Relaxed structures from a DFT study of F2 adsorbed on a free monolayer of h-BN

They can include metastable forms and reference structures, such as a clean host or a free molecule. Learned potentials proposed many of the starting structures, and made any amorphous part.

A slab (B25F2N25), relaxed in r2SCAN+rVV10 with the first atom held:
52
Lattice="12.5026 0 0 -6.2513 10.8276 0 0 0 17" pbc="T T F"
B 0 1.444 5.028
N 1.262 0.716 5.037
N 3.764 0.716 5.027
N 6.264 0.716 5.036
N 8.764 0.716 5.034
N 11.263 0.716 5.021
B 2.524 1.444 5.033
B 5.015 1.438 5.034
B 7.514 1.438 5.036
B 10.012 1.438 5.029
N 0.011 2.881 5.021
N 2.514 2.881 5.025
N 5.013 2.881 5.034
N 7.514 2.881 5.035
N 10.014 2.881 5.03
B -1.24 3.604 5.029
B 1.262 3.603 5.03
B 3.765 3.604 5.033
B 6.264 3.603 5.036
B 8.763 3.603 5.035
N -1.239 5.047 5.034
N 1.262 5.045 5.035
N 3.763 5.046 5.035
N 6.263 5.046 5.036
N 8.764 5.046 5.035
B -2.489 5.768 5.036
B 0.012 5.768 5.037
B 2.513 5.768 5.038
B 5.013 5.768 5.037
B 7.514 5.768 5.036
N -2.488 7.212 5.036
N 0.012 7.212 5.039
N 2.513 7.212 5.04
N 5.013 7.212 5.035
N 7.514 7.211 5.033
B -3.738 7.931 5.034
B -1.238 7.933 5.039
B 1.262 7.934 5.041
B 3.763 7.933 5.038
B 6.263 7.931 5.033
N -3.739 9.376 5.027
N -1.239 9.378 5.037
N 1.262 9.378 5.04
N 3.764 9.378 5.035
N 6.264 9.376 5.025
B -4.989 10.086 5.033
B -2.488 10.099 5.034
B 0.012 10.1 5.039
B 2.512 10.1 5.038
B 5.013 10.099 5.03
F 1.264 0.713 7.244
F 1.268 0.709 8.755

A slab (B25F2N25), relaxed in r2SCAN+rVV10 with the first atom held:
52
Lattice="12.5026 0 0 -6.2513 10.8276 0 0 0 17" pbc="T T F"
B 0 1.444 5.028
N 1.25 0.734 5.021
N 3.75 0.736 5.043
N 8.753 0.736 5.044
N 11.253 0.734 5.021
B 2.501 1.457 5.034
B 5.001 1.458 5.049
B 7.501 1.458 5.05
B 10.002 1.457 5.035
N 0 2.901 5.041
N 2.501 2.902 5.03
N 5.001 2.901 5.047
N 7.501 2.901 5.048
N 10.001 2.902 5.032
B -1.262 3.63 5.04
B 1.262 3.63 5.039
B 3.753 3.624 5.043
B 8.749 3.624 5.044
N -1.251 5.067 5.037
N 1.251 5.067 5.036
N 3.751 5.067 5.045
N 8.751 5.067 5.047
B -2.503 5.79 5.046
B 0 5.789 5.045
B 2.503 5.79 5.045
N -2.501 7.232 5.049
N 2.501 7.232 5.048
N 5.001 7.232 5.048
N 7.501 7.232 5.048
B -3.751 7.954 5.048
B 3.751 7.954 5.048
B 6.251 7.953 5.045
N -3.751 9.397 5.042
N 3.751 9.397 5.042
N 6.251 9.397 5.035
B -5.001 10.117 5.033
B -2.501 10.119 5.047
B 2.501 10.119 5.048
B 5.001 10.117 5.034
N 6.251 0.736 5.052
B 6.251 3.623 5.051
N 6.251 5.067 5.051
B 5.002 5.789 5.05
B 7.501 5.789 5.051
N 0 7.231 5.051
B -1.251 7.954 5.053
B 1.251 7.954 5.052
N -1.251 9.398 5.053
N 1.25 9.398 5.053
B 0 10.119 5.054
F 0.009 2.882 7.255
F 0.018 2.867 8.764

A slab (B25F2N25), relaxed in r2SCAN+rVV10 with the first atom held:
52
Lattice="12.5026 0 0 -6.2513 10.8276 0 0 0 17" pbc="T T F"
B 0 1.444 5.028
N 1.241 0.714 5.029
N 3.741 0.715 5.006
N 6.241 0.714 5.032
B 2.494 1.442 5.006
B 4.988 1.442 5.008
B 7.482 1.444 5.031
N -0.009 2.88 4.978
N 2.491 2.882 5.003
N 4.991 2.882 5.005
N 7.491 2.88 4.981
N 9.992 2.873 5
B -1.257 3.603 4.981
B 1.244 3.608 4.991
B 3.741 3.613 5.042
B 6.238 3.608 4.994
B 8.739 3.603 4.983
N -1.26 5.043 4.973
N 1.24 5.046 5.012
N 6.242 5.046 5.015
N 8.742 5.043 4.974
B -2.51 5.766 4.979
B -0.006 5.766 5.01
B 7.489 5.766 5.013
N -2.51 7.211 4.991
N -0.006 7.212 5.048
N 7.489 7.211 5.049
B -3.764 7.93 5.021
B -1.257 7.93 5.021
N -3.761 9.377 5.029
N -1.259 9.377 5.029
B -2.51 10.099 5.016
N 8.737 0.714 5.108
N 11.248 0.714 5.105
B 9.992 1.441 5.082
N 3.741 5.047 5.129
B 2.488 5.777 5.145
B 4.994 5.777 5.147
B -5.004 10.1 5.079
B -0.016 10.1 5.08
B 1.255 7.909 5.199
B 6.227 7.909 5.201
N 1.241 9.378 5.206
N 6.241 9.378 5.205
N 2.48 7.203 5.302
N 5.003 7.202 5.305
B 2.431 10.132 5.295
B 5.051 10.132 5.293
N 3.741 9.441 5.734
B 3.741 7.774 5.916
F 3.743 9.997 7.101
F 3.739 7.581 7.293
